Relaxed structures from a DFT study of Ti at the Σ7 (111) twist grain boundary in fcc Cu

They can include metastable forms and reference structures, such as a clean host or a free molecule. Learned potentials proposed many of the starting structures, and made any amorphous part.

A periodic cell (Cu272Ti), relaxed in r2SCAN with the first 42 atoms held:
273
Lattice="10.0342 5.7932 0 -10.0342 5.7932 0 0.9193 1.8469 27.0566" pbc="T T T"
Cu -2.649 2.04 0.041
Cu -4.966 2.892 0.038
Cu 1.723 2.892 0.038
Cu -0.711 3.716 0.015
Cu 5.978 3.716 0.015
Cu -7.898 6.226 0.034
Cu -1.209 6.226 0.034
Cu 5.481 6.226 0.034
Cu -5.994 7.833 0.041
Cu 0.696 7.833 0.041
Cu -1.621 8.685 0.038
Cu 2.634 9.509 0.015
Cu -0.296 1.278 0.087
Cu -3.052 4.601 0.088
Cu 3.637 4.601 0.088
Cu -5.489 5.315 0.107
Cu 1.201 5.315 0.107
Cu 7.89 5.315 0.107
Cu -3.64 7.071 0.087
Cu 3.049 7.071 0.087
Cu 0.293 10.394 0.088
Cu 1.228 2.668 24.914
Cu -2.705 5.989 24.91
Cu 3.984 5.988 24.91
Cu -4.551 7.746 24.891
Cu 2.138 7.746 24.891
Cu 8.828 7.746 24.891
Cu -2.117 8.461 24.914
Cu 4.572 8.461 24.914
Cu 0.64 11.782 24.91
Cu 3.565 3.552 24.982
Cu -0.69 4.374 24.962
Cu -5.063 5.232 24.956
Cu 1.626 5.232 24.956
Cu -6.964 6.836 24.963
Cu -0.274 6.836 24.963
Cu 6.415 6.836 24.963
Cu 0.22 9.345 24.982
Cu 6.91 9.345 24.982
Cu -4.034 10.167 24.962
Cu 2.655 10.167 24.962
Cu -1.718 11.024 24.956
Cu 2.634 1.784 2.119
Cu 0.251 2.629 2.112
Cu -2.137 3.432 2.107
Cu 4.552 3.432 2.108
Cu -4.52 4.263 2.133
Cu 2.169 4.262 2.134
Cu -6.939 5.095 2.114
Cu -0.248 5.094 2.115
Cu 6.439 5.095 2.112
Cu -9.314 5.94 2.129
Cu -2.625 5.939 2.128
Cu 4.064 5.94 2.129
Cu -5.02 6.748 2.132
Cu 1.669 6.748 2.131
Cu 8.358 6.748 2.132
Cu -0.711 7.577 2.117
Cu 5.978 7.577 2.118
Cu -3.093 8.422 2.111
Cu 3.596 8.423 2.108
Cu 1.208 9.226 2.107
Cu -1.176 10.057 2.133
Cu 1.201 1.511 4.182
Cu -1.185 2.334 4.181
Cu -3.571 3.157 4.18
Cu 3.116 3.157 4.183
Cu -5.967 3.992 4.18
Cu 0.723 3.99 4.183
Cu -1.669 4.813 4.178
Cu 5.019 4.814 4.178
Cu -4.054 5.644 4.188
Cu 2.634 5.644 4.187
Cu 9.324 5.645 4.187
Cu -6.447 6.469 4.184
Cu 0.242 6.469 4.181
Cu 6.931 6.468 4.181
Cu -2.144 7.303 4.179
Cu 4.544 7.306 4.178
Cu -4.531 8.126 4.18
Cu 2.16 8.128 4.178
Cu -0.228 8.951 4.179
Cu -2.623 9.785 4.178
Cu 1.675 10.609 4.178
Cu -0.233 1.227 6.246
Cu 1.678 2.88 6.247
Cu -0.712 3.707 6.245
Cu -3.1 4.531 6.244
Cu 3.587 4.534 6.243
Cu -5.488 5.364 6.246
Cu 1.199 5.363 6.246
Cu 7.889 5.364 6.243
Cu -7.879 6.191 6.244
Cu -1.19 6.189 6.239
Cu 5.495 6.194 6.234
Cu -3.578 7.018 6.244
Cu 3.111 7.02 6.242
Cu -5.968 7.844 6.248
Cu 0.723 7.845 6.239
Cu 7.412 7.843 6.244
Cu -1.668 8.674 6.237
Cu 5.025 8.675 6.24
Cu -4.059 9.503 6.24
Cu 2.632 9.504 6.24
Cu 0.244 10.328 6.241
Cu 0.239 2.601 8.312
Cu -2.147 3.421 8.311
Cu 4.54 3.427 8.31
Cu 2.153 4.25 8.308
Cu -4.534 4.25 8.308
Cu -6.921 5.086 8.306
Cu -0.233 5.081 8.304
Cu 6.449 5.094 8.29
Cu -2.624 5.903 8.297
Cu 4.064 5.912 8.301
Cu -5.01 6.738 8.312
Cu 1.679 6.739 8.302
Cu 8.37 6.738 8.311
Cu -7.402 7.562 8.313
Cu -0.712 7.562 8.295
Cu 5.978 7.565 8.307
Cu -3.108 8.395 8.297
Cu 3.59 8.399 8.295
Cu 1.197 9.221 8.303
Cu -1.191 10.045 8.299
Cu 0.721 11.702 8.302
Cu -2.16 7.281 10.333
Cu -2.642 9.788 10.329
Cu 1.185 1.494 10.362
Cu -1.195 2.324 10.39
Cu -3.583 3.136 10.384
Cu 3.102 3.133 10.383
Cu 0.72 3.975 10.377
Cu -1.657 4.802 10.361
Cu 5.024 4.812 10.357
Cu -4.053 5.613 10.364
Cu 2.632 5.618 10.36
Cu -6.431 6.46 10.378
Cu 0.259 6.455 10.358
Cu 6.948 6.465 10.374
Cu 4.536 7.296 10.356
Cu -4.54 8.122 10.383
Cu 2.163 8.122 10.355
Cu -0.24 8.926 10.36
Cu 4.067 9.774 10.369
Cu 1.68 10.598 10.362
Cu -0.707 11.405 10.366
Cu -3.032 4.49 12.414
Cu 3.642 4.486 12.411
Cu -7.887 6.23 12.383
Cu 5.502 6.243 12.388
Cu -1.173 6.259 12.391
Cu 9.756 6.94 12.415
Cu -3.618 6.952 12.405
Cu 3.078 6.957 12.399
Cu 0.754 7.829 12.427
Cu -1.762 8.675 12.362
Cu -4.049 9.521 12.442
Cu 2.665 9.518 12.44
Cu 0.281 10.24 12.438
Cu 1.627 2.866 12.458
Cu -0.686 3.72 12.459
Cu -5.469 5.335 12.458
Cu 1.223 5.329 12.454
Cu 7.899 5.335 12.451
Cu -5.973 7.837 12.479
Cu 7.411 7.843 12.479
Cu 4.979 8.671 12.456
Ti -0.709 8.212 14.542
Cu 0.273 1.682 14.643
Cu 2.635 2.399 14.6
Cu -1.741 3.227 14.593
Cu 0.703 4.094 14.57
Cu 3.058 4.934 14.647
Cu -3.652 4.952 14.642
Cu -5.529 6.569 14.591
Cu 1.238 6.578 14.574
Cu 7.862 6.576 14.591
Cu 3.623 7.44 14.642
Cu 5.978 8.191 14.602
Cu -5.081 9.038 14.586
Cu 1.659 9.061 14.587
Cu -2.678 9.882 14.554
Cu 4.062 9.877 14.57
Cu -1.237 5.641 14.667
Cu 5.442 5.69 14.669
Cu -3.118 7.405 14.653
Cu -0.306 10.815 14.653
Cu 2.113 11.482 14.666
Cu -0.269 3.01 16.672
Cu 2.121 3.805 16.67
Cu -2.193 4.627 16.703
Cu 4.508 4.627 16.698
Cu -6.463 5.461 16.676
Cu 0.231 5.477 16.663
Cu 6.92 5.471 16.675
Cu -4.089 6.299 16.696
Cu 2.618 6.306 16.688
Cu 9.294 6.325 16.698
Cu -8.38 7.119 16.692
Cu -1.698 7.111 16.709
Cu 5.007 7.117 16.697
Cu -5.993 7.944 16.678
Cu 0.711 7.943 16.698
Cu 7.384 7.951 16.683
Cu -3.605 8.794 16.663
Cu 3.085 8.789 16.677
Cu -1.227 9.618 16.69
Cu 5.464 9.593 16.672
Cu 1.155 10.418 16.689
Cu 1.171 2.716 18.741
Cu 3.559 3.533 18.747
Cu -0.736 4.374 18.744
Cu 5.955 4.367 18.744
Cu -5.039 5.192 18.747
Cu 1.656 5.196 18.741
Cu -6.95 6.846 18.746
Cu -4.56 7.681 18.742
Cu 8.818 7.688 18.749
Cu -2.174 8.506 18.75
Cu 4.516 8.503 18.746
Cu 2.604 10.16 18.745
Cu -3.134 3.536 18.755
Cu -2.657 6.013 18.77
Cu 4.042 6.019 18.753
Cu -0.259 6.848 18.754
Cu 6.434 6.848 18.75
Cu 2.139 7.679 18.762
Cu 0.213 9.33 18.756
Cu -1.693 11 18.762
Cu 0.694 11.815 18.75
Cu -1.695 3.265 20.814
Cu 0.699 4.096 20.809
Cu -3.608 4.915 20.826
Cu 3.086 4.917 20.814
Cu -1.217 5.743 20.816
Cu 5.473 5.743 20.813
Cu -5.522 6.577 20.809
Cu 1.169 6.577 20.811
Cu 7.859 6.583 20.819
Cu -3.13 7.403 20.808
Cu 3.566 7.4 20.815
Cu 10.251 7.404 20.805
Cu -7.433 8.23 20.812
Cu -0.744 8.231 20.819
Cu 5.946 8.23 20.815
Cu -5.04 9.056 20.811
Cu 1.649 9.055 20.815
Cu -2.646 9.89 20.812
Cu 4.042 9.888 20.81
Cu -0.259 10.713 20.818
Cu 2.128 11.536 20.813
Cu -0.246 2.999 22.863
Cu 2.136 3.827 22.888
Cu -2.164 4.632 22.887
Cu 4.526 4.631 22.887
Cu 0.217 5.477 22.878
Cu 6.907 5.477 22.877
Cu -4.093 6.307 22.864
Cu 2.597 6.305 22.863
Cu -8.385 7.116 22.867
Cu -1.697 7.115 22.87
Cu 4.995 7.114 22.873
Cu -6.01 7.96 22.881
Cu 0.68 7.959 22.884
Cu 7.369 7.962 22.885
Cu -3.591 8.791 22.863
Cu 3.097 8.791 22.863
Cu -1.209 9.622 22.891
Cu 5.479 9.619 22.893
Cu 1.181 10.425 22.887
Cu 3.561 11.27 22.878
Cu -0.745 12.1 22.864

A periodic cell (Cu272Ti), relaxed in r2SCAN with the first 42 atoms held:
273
Lattice="10.0342 5.7932 0 -10.0342 5.7932 0 0.9193 1.8469 27.0566" pbc="T T T"
Cu -2.649 2.04 0.041
Cu -4.966 2.892 0.038
Cu 1.723 2.892 0.038
Cu -0.711 3.716 0.015
Cu 5.978 3.716 0.015
Cu -7.898 6.226 0.034
Cu -1.209 6.226 0.034
Cu 5.481 6.226 0.034
Cu -5.994 7.833 0.041
Cu 0.696 7.833 0.041
Cu -1.621 8.685 0.038
Cu 2.634 9.509 0.015
Cu -0.296 1.278 0.087
Cu -3.052 4.601 0.088
Cu 3.637 4.601 0.088
Cu -5.489 5.315 0.107
Cu 1.201 5.315 0.107
Cu 7.89 5.315 0.107
Cu -3.64 7.071 0.087
Cu 3.049 7.071 0.087
Cu 0.293 10.394 0.088
Cu 1.228 2.668 24.914
Cu -2.705 5.989 24.91
Cu 3.984 5.988 24.91
Cu -4.551 7.746 24.891
Cu 2.138 7.746 24.891
Cu 8.828 7.746 24.891
Cu -2.117 8.461 24.914
Cu 4.572 8.461 24.914
Cu 0.64 11.782 24.91
Cu 3.565 3.552 24.982
Cu -0.69 4.374 24.962
Cu -5.063 5.232 24.956
Cu 1.626 5.232 24.956
Cu -6.964 6.836 24.963
Cu -0.274 6.836 24.963
Cu 6.415 6.836 24.963
Cu 0.22 9.345 24.982
Cu 6.91 9.345 24.982
Cu -4.034 10.167 24.962
Cu 2.655 10.167 24.962
Cu -1.718 11.024 24.956
Cu 2.636 1.785 2.119
Cu 0.254 2.63 2.111
Cu -2.135 3.434 2.108
Cu 4.554 3.434 2.107
Cu -4.517 4.263 2.134
Cu 2.171 4.263 2.131
Cu -6.937 5.095 2.113
Cu -0.247 5.096 2.114
Cu 6.443 5.096 2.114
Cu -9.312 5.941 2.129
Cu -2.622 5.942 2.129
Cu 4.067 5.941 2.129
Cu -5.018 6.748 2.131
Cu 1.671 6.748 2.132
Cu 8.361 6.749 2.133
Cu -0.709 7.579 2.118
Cu 5.981 7.579 2.119
Cu -3.09 8.424 2.11
Cu 3.599 8.423 2.109
Cu 1.21 9.227 2.107
Cu -1.173 10.058 2.135
Cu 1.205 1.513 4.182
Cu -1.181 2.336 4.181
Cu -3.567 3.159 4.184
Cu 3.12 3.16 4.181
Cu -5.962 3.992 4.179
Cu 0.727 3.993 4.181
Cu -1.665 4.818 4.178
Cu 5.025 4.816 4.177
Cu -4.049 5.646 4.186
Cu 2.639 5.644 4.185
Cu 9.329 5.647 4.189
Cu -6.443 6.47 4.18
Cu 0.246 6.472 4.18
Cu 6.937 6.471 4.183
Cu -2.138 7.307 4.182
Cu 4.551 7.306 4.181
Cu -4.525 8.13 4.176
Cu 2.164 8.129 4.177
Cu -0.223 8.954 4.184
Cu -2.617 9.787 4.182
Cu 1.68 10.61 4.177
Cu -0.227 1.23 6.247
Cu 1.683 2.883 6.243
Cu -0.706 3.713 6.242
Cu -3.093 4.538 6.245
Cu 3.595 4.537 6.242
Cu -5.482 5.365 6.241
Cu 1.204 5.369 6.241
Cu 7.898 5.367 6.249
Cu -7.873 6.194 6.239
Cu -1.182 6.196 6.242
Cu 5.507 6.193 6.241
Cu -3.57 7.024 6.24
Cu 3.117 7.019 6.237
Cu -5.96 7.847 6.238
Cu 0.732 7.848 6.244
Cu 7.42 7.847 6.248
Cu -1.659 8.679 6.245
Cu 5.029 8.676 6.242
Cu -4.049 9.505 6.24
Cu 2.638 9.505 6.24
Cu 0.251 10.331 6.246
Cu 0.248 2.607 8.307
Cu -2.138 3.43 8.312
Cu 4.55 3.432 8.299
Cu -4.524 4.253 8.301
Cu 2.157 4.261 8.294
Cu -6.913 5.088 8.299
Cu -0.224 5.09 8.306
Cu 6.467 5.089 8.305
Cu -2.611 5.917 8.297
Cu 4.074 5.912 8.299
Cu -5 6.744 8.298
Cu 1.687 6.744 8.309
Cu 8.38 6.743 8.315
Cu -7.393 7.567 8.301
Cu -0.698 7.571 8.307
Cu 5.987 7.566 8.308
Cu -3.092 8.402 8.302
Cu 3.59 8.39 8.292
Cu 1.206 9.226 8.311
Cu -1.179 10.049 8.312
Cu 0.731 11.708 8.302
Cu 3.105 3.155 10.347
Cu -4.035 5.622 10.342
Cu 4.072 9.755 10.336
Cu 1.204 1.5 10.362
Cu -1.183 2.332 10.384
Cu -3.575 3.138 10.382
Cu 0.728 3.984 10.368
Cu -1.648 4.813 10.36
Cu 5.039 4.809 10.356
Cu 2.64 5.624 10.359
Cu -6.419 6.465 10.358
Cu 0.267 6.467 10.378
Cu 6.961 6.464 10.377
Cu -2.143 7.301 10.355
Cu 4.542 7.29 10.355
Cu -4.526 8.13 10.359
Cu 2.156 8.125 10.38
Cu -0.228 8.936 10.388
Cu -2.61 9.777 10.375
Cu 1.699 10.61 10.366
Cu -0.694 11.414 10.366
Cu 1.633 2.882 12.441
Cu -3.028 4.496 12.409
Cu 3.651 4.507 12.401
Cu -5.445 5.291 12.388
Cu -7.816 6.248 12.418
Cu 5.517 6.237 12.387
Cu -1.184 6.25 12.389
Cu -3.634 6.967 12.404
Cu 3.073 6.961 12.406
Cu 9.779 6.954 12.401
Cu -5.967 7.886 12.414
Cu 4.988 8.654 12.444
Cu -4.023 9.519 12.444
Cu 2.668 9.506 12.441
Cu 0.329 10.293 12.42
Cu -0.681 3.724 12.45
Cu 1.223 5.338 12.461
Cu 7.925 5.336 12.463
Cu 0.727 7.848 12.48
Cu 7.425 7.846 12.478
Cu -1.704 8.673 12.461
Ti -5.534 6.574 14.547
Cu 0.255 1.632 14.648
Cu 2.589 2.426 14.593
Cu -1.724 3.235 14.589
Cu 0.666 4.087 14.569
Cu -3.62 4.936 14.641
Cu 3.015 4.955 14.633
Cu 1.177 6.578 14.593
Cu 7.862 6.579 14.592
Cu -3.047 7.44 14.647
Cu -0.697 8.197 14.603
Cu 5.976 8.198 14.596
Cu 1.609 9.034 14.588
Cu -5.111 9.093 14.57
Cu 4.028 9.837 14.551
Cu -2.681 9.869 14.569
Cu -0.359 10.729 14.635
Cu -1.233 5.682 14.668
Cu 5.458 5.713 14.673
Cu 3.605 7.406 14.653
Cu 2.046 11.439 14.685
Cu -0.273 2.994 16.672
Cu 2.112 3.808 16.672
Cu -2.186 4.625 16.701
Cu 4.492 4.637 16.694
Cu -6.486 5.445 16.701
Cu 0.226 5.46 16.679
Cu 6.91 5.46 16.677
Cu -4.079 6.296 16.706
Cu 2.6 6.306 16.692
Cu 9.291 6.299 16.686
Cu -8.377 7.115 16.688
Cu -1.689 7.111 16.702
Cu 4.996 7.123 16.698
Cu 0.684 7.938 16.683
Cu 7.378 7.945 16.678
Cu -6.008 7.961 16.699
Cu -3.634 8.782 16.658
Cu 3.062 8.784 16.671
Cu -1.242 9.585 16.669
Cu 5.451 9.6 16.658
Cu 1.135 10.406 16.707
Cu 1.167 2.708 18.741
Cu -3.139 3.532 18.746
Cu -0.742 4.362 18.748
Cu 5.943 4.364 18.742
Cu 1.65 5.191 18.746
Cu 6.426 6.846 18.747
Cu -4.569 7.677 18.75
Cu 2.12 7.678 18.746
Cu 8.813 7.675 18.741
Cu -2.187 8.5 18.74
Cu 4.508 8.506 18.742
Cu -1.699 10.982 18.742
Cu 3.549 3.544 18.766
Cu -5.043 5.189 18.752
Cu -2.647 6.014 18.77
Cu 4.035 6.021 18.753
Cu -6.956 6.843 18.756
Cu -0.265 6.84 18.754
Cu 0.199 9.32 18.755
Cu 2.591 10.146 18.766
Cu 0.689 11.809 18.75
Cu -1.7 3.257 20.811
Cu 0.694 4.092 20.809
Cu -3.609 4.914 20.818
Cu 3.08 4.922 20.824
Cu -1.218 5.737 20.823
Cu 5.468 5.741 20.812
Cu -5.525 6.575 20.814
Cu 1.165 6.574 20.81
Cu 7.854 6.574 20.807
Cu -3.134 7.399 20.808
Cu 3.556 7.401 20.806
Cu 10.246 7.4 20.805
Cu -7.437 8.229 20.817
Cu -0.751 8.226 20.816
Cu 5.941 8.227 20.814
Cu 1.639 9.048 20.824
Cu -5.045 9.053 20.813
Cu -2.651 9.886 20.809
Cu 4.038 9.886 20.813
Cu -0.265 10.709 20.816
Cu 2.122 11.533 20.816
Cu -0.248 2.997 22.863
Cu 2.133 3.827 22.889
Cu -2.167 4.628 22.886
Cu 4.524 4.63 22.886
Cu 0.217 5.475 22.881
Cu 6.905 5.476 22.876
Cu -4.094 6.304 22.866
Cu 2.595 6.308 22.868
Cu -8.388 7.113 22.869
Cu -1.7 7.113 22.869
Cu 4.99 7.113 22.869
Cu -6.012 7.958 22.884
Cu 0.675 7.955 22.886
Cu 7.367 7.956 22.881
Cu -3.594 8.79 22.863
Cu 3.096 8.79 22.863
Cu -1.212 9.62 22.889
Cu 5.478 9.62 22.89
Cu 1.177 10.423 22.887
Cu 3.559 11.268 22.88
Cu -0.75 12.099 22.863

A periodic cell (Cu272Ti), relaxed in r2SCAN with the first 42 atoms held:
273
Lattice="10.0342 5.7932 0 -10.0342 5.7932 0 0.9193 1.8469 27.0566" pbc="T T T"
Cu -2.649 2.04 0.041
Cu -4.966 2.892 0.038
Cu 1.723 2.892 0.038
Cu -0.711 3.716 0.015
Cu 5.978 3.716 0.015
Cu -7.898 6.226 0.034
Cu -1.209 6.226 0.034
Cu 5.481 6.226 0.034
Cu -5.994 7.833 0.041
Cu 0.696 7.833 0.041
Cu -1.621 8.685 0.038
Cu 2.634 9.509 0.015
Cu -0.296 1.278 0.087
Cu -3.052 4.601 0.088
Cu 3.637 4.601 0.088
Cu -5.489 5.315 0.107
Cu 1.201 5.315 0.107
Cu 7.89 5.315 0.107
Cu -3.64 7.071 0.087
Cu 3.049 7.071 0.087
Cu 0.293 10.394 0.088
Cu 1.228 2.668 24.914
Cu -2.705 5.989 24.91
Cu 3.984 5.988 24.91
Cu -4.551 7.746 24.891
Cu 2.138 7.746 24.891
Cu 8.828 7.746 24.891
Cu -2.117 8.461 24.914
Cu 4.572 8.461 24.914
Cu 0.64 11.782 24.91
Cu 3.565 3.552 24.982
Cu -0.69 4.374 24.962
Cu -5.063 5.232 24.956
Cu 1.626 5.232 24.956
Cu -6.964 6.836 24.963
Cu -0.274 6.836 24.963
Cu 6.415 6.836 24.963
Cu 0.22 9.345 24.982
Cu 6.91 9.345 24.982
Cu -4.034 10.167 24.962
Cu 2.655 10.167 24.962
Cu -1.718 11.024 24.956
Cu 2.631 1.786 2.119
Cu 0.25 2.63 2.11
Cu -2.139 3.432 2.105
Cu 4.55 3.434 2.107
Cu -4.523 4.265 2.131
Cu 2.168 4.264 2.133
Cu -6.94 5.097 2.115
Cu -0.25 5.097 2.114
Cu 6.438 5.096 2.115
Cu -9.316 5.941 2.129
Cu -2.626 5.942 2.127
Cu 4.063 5.941 2.129
Cu -5.023 6.749 2.132
Cu 1.668 6.748 2.133
Cu 8.356 6.748 2.132
Cu -0.712 7.578 2.119
Cu 5.977 7.577 2.119
Cu -3.095 8.424 2.11
Cu 3.594 8.424 2.11
Cu 1.206 9.227 2.107
Cu -1.177 10.057 2.133
Cu 1.197 1.513 4.182
Cu -1.189 2.335 4.179
Cu -3.578 3.161 4.177
Cu 3.113 3.161 4.183
Cu -5.971 3.993 4.181
Cu 0.72 3.993 4.179
Cu -1.674 4.815 4.173
Cu 5.016 4.816 4.179
Cu -4.057 5.647 4.183
Cu 2.632 5.645 4.189
Cu 9.32 5.646 4.187
Cu -6.451 6.473 4.183
Cu 0.24 6.471 4.183
Cu 6.927 6.47 4.184
Cu -2.147 7.307 4.18
Cu 4.542 7.306 4.181
Cu -4.534 8.13 4.178
Cu 2.155 8.13 4.179
Cu -0.231 8.953 4.182
Cu -2.625 9.787 4.18
Cu 1.672 10.61 4.178
Cu -0.239 1.23 6.243
Cu 1.673 2.884 6.244
Cu -0.718 3.711 6.24
Cu -3.107 4.537 6.24
Cu 3.583 4.537 6.248
Cu -5.491 5.369 6.238
Cu 1.196 5.366 6.246
Cu 7.885 5.366 6.246
Cu -7.885 6.195 6.241
Cu -1.196 6.189 6.231
Cu 5.492 6.193 6.242
Cu -3.583 7.025 6.242
Cu 3.105 7.023 6.244
Cu 0.718 7.848 6.245
Cu 7.403 7.85 6.236
Cu -5.972 7.85 6.246
Cu -1.672 8.678 6.244
Cu 5.016 8.677 6.243
Cu -4.062 9.506 6.243
Cu 2.625 9.506 6.242
Cu 0.238 10.331 6.244
Cu 0.233 2.606 8.306
Cu -2.158 3.43 8.301
Cu 4.536 3.434 8.312
Cu -4.544 4.258 8.302
Cu 2.149 4.253 8.31
Cu -6.922 5.092 8.293
Cu -0.238 5.086 8.301
Cu 6.452 5.093 8.307
Cu -2.63 5.912 8.293
Cu 4.055 5.916 8.302
Cu -5.013 6.748 8.306
Cu 1.671 6.744 8.312
Cu 8.356 6.75 8.296
Cu -7.407 7.567 8.308
Cu -0.723 7.559 8.293
Cu 5.966 7.569 8.305
Cu -3.111 8.405 8.307
Cu 3.573 8.402 8.307
Cu 1.188 9.224 8.309
Cu -1.197 10.049 8.308
Cu 0.714 11.708 8.3
Cu -1.669 4.808 10.35
Cu -2.171 7.287 10.345
Cu 1.177 1.498 10.359
Cu -1.213 2.342 10.371
Cu -3.596 3.142 10.371
Cu 3.096 3.135 10.381
Cu 0.713 3.978 10.372
Cu 5.022 4.816 10.358
Cu -4.061 5.622 10.356
Cu 2.624 5.621 10.361
Cu -6.428 6.466 10.364
Cu 0.248 6.455 10.369
Cu 6.932 6.474 10.372
Cu 4.518 7.301 10.356
Cu -4.545 8.13 10.385
Cu 2.135 8.131 10.389
Cu -0.255 8.922 10.374
Cu -2.629 9.78 10.377
Cu 4.063 9.779 10.366
Cu 1.68 10.606 10.359
Cu -0.727 11.422 10.358
Cu -0.699 3.756 12.449
Cu -3.053 4.491 12.4
Cu 3.637 4.493 12.404
Cu -1.213 6.237 12.377
Cu -7.84 6.259 12.376
Cu 5.461 6.256 12.387
Cu -3.657 6.941 12.409
Cu 3.049 6.956 12.41
Cu 9.741 7.019 12.391
Cu -1.768 8.634 12.439
Cu 4.999 8.665 12.45
Cu 1.627 2.869 12.458
Cu -5.484 5.327 12.457
Cu 1.221 5.309 12.461
Cu 7.855 5.371 12.454
Cu 0.708 7.79 12.473
Cu -5.956 7.867 12.478
Cu 7.404 7.853 12.476
Cu -4.045 9.535 12.455
Cu 2.686 9.488 12.456
Ti 0.275 10.281 12.535
Cu 0.279 1.618 14.642
Cu 2.638 2.385 14.597
Cu -1.732 3.254 14.586
Cu 0.696 4.066 14.569
Cu -3.648 4.958 14.634
Cu 3.039 4.952 14.635
Cu -5.5 6.576 14.585
Cu 1.192 6.573 14.593
Cu 7.893 6.587 14.596
Cu -3.062 7.431 14.638
Cu 3.631 7.424 14.643
Cu -0.699 8.223 14.589
Cu 5.987 8.183 14.599
Cu -5.076 9.04 14.594
Cu 1.624 9.03 14.608
Cu -2.626 9.867 14.559
Cu 4.054 9.861 14.575
Cu 2.107 11.444 14.65
Cu -1.215 5.685 14.661
Cu 5.481 5.666 14.659
Cu -0.321 10.767 14.813
Cu -0.26 2.999 16.666
Cu 2.127 3.796 16.661
Cu -2.179 4.631 16.689
Cu 4.512 4.626 16.689
Cu -6.45 5.46 16.672
Cu 0.237 5.463 16.672
Cu 6.935 5.458 16.674
Cu -4.076 6.304 16.682
Cu 2.616 6.305 16.682
Cu -8.37 7.11 16.694
Cu -1.681 7.111 16.689
Cu 5.016 7.109 16.69
Cu -5.992 7.938 16.675
Cu 0.7 7.94 16.684
Cu 7.39 7.951 16.68
Cu -3.609 8.785 16.665
Cu 3.095 8.781 16.681
Cu -1.231 9.574 16.722
Cu 5.474 9.594 16.667
Cu 1.182 10.416 16.733
Cu 9.296 6.338 16.757
Cu 1.174 2.71 18.741
Cu -3.126 3.535 18.748
Cu 3.562 3.53 18.743
Cu -0.732 4.37 18.742
Cu 5.958 4.363 18.744
Cu -5.027 5.19 18.743
Cu 1.661 5.189 18.738
Cu 4.047 6.016 18.747
Cu -6.943 6.841 18.748
Cu -0.256 6.844 18.748
Cu 6.439 6.843 18.748
Cu -4.56 7.676 18.74
Cu 2.135 7.676 18.744
Cu 4.529 8.498 18.747
Cu -2.648 6.016 18.751
Cu 8.819 7.695 18.767
Cu -2.177 8.493 18.756
Cu 0.22 9.321 18.767
Cu 2.622 10.154 18.756
Cu -1.686 10.982 18.763
Cu 0.705 11.811 18.77
Cu -1.693 3.267 20.819
Cu 0.702 4.095 20.808
Cu -3.6 4.915 20.817
Cu 3.09 4.915 20.811
Cu -1.215 5.742 20.812
Cu 5.476 5.739 20.812
Cu -5.517 6.573 20.809
Cu 1.173 6.574 20.806
Cu 7.862 6.575 20.815
Cu -3.13 7.398 20.808
Cu 3.566 7.399 20.803
Cu 10.255 7.402 20.812
Cu -7.43 8.228 20.811
Cu -0.741 8.227 20.82
Cu 5.953 8.227 20.818
Cu -5.038 9.052 20.81
Cu 1.655 9.051 20.819
Cu -2.644 9.884 20.815
Cu 4.05 9.885 20.812
Cu -0.255 10.708 20.828
Cu 2.134 11.532 20.819
Cu -0.243 2.998 22.864
Cu 2.138 3.827 22.887
Cu -2.162 4.632 22.889
Cu 4.527 4.63 22.886
Cu 0.219 5.477 22.876
Cu 6.907 5.476 22.879
Cu -4.091 6.304 22.864
Cu 2.6 6.304 22.861
Cu -8.383 7.114 22.869
Cu -1.696 7.113 22.869
Cu 4.995 7.113 22.868
Cu -6.008 7.957 22.88
Cu 0.682 7.956 22.883
Cu 7.373 7.958 22.884
Cu -3.591 8.79 22.863
Cu 3.102 8.789 22.864
Cu -1.208 9.619 22.894
Cu 5.483 9.62 22.89
Cu 1.184 10.422 22.891
Cu 3.565 11.268 22.879
Cu -0.745 12.099 22.868
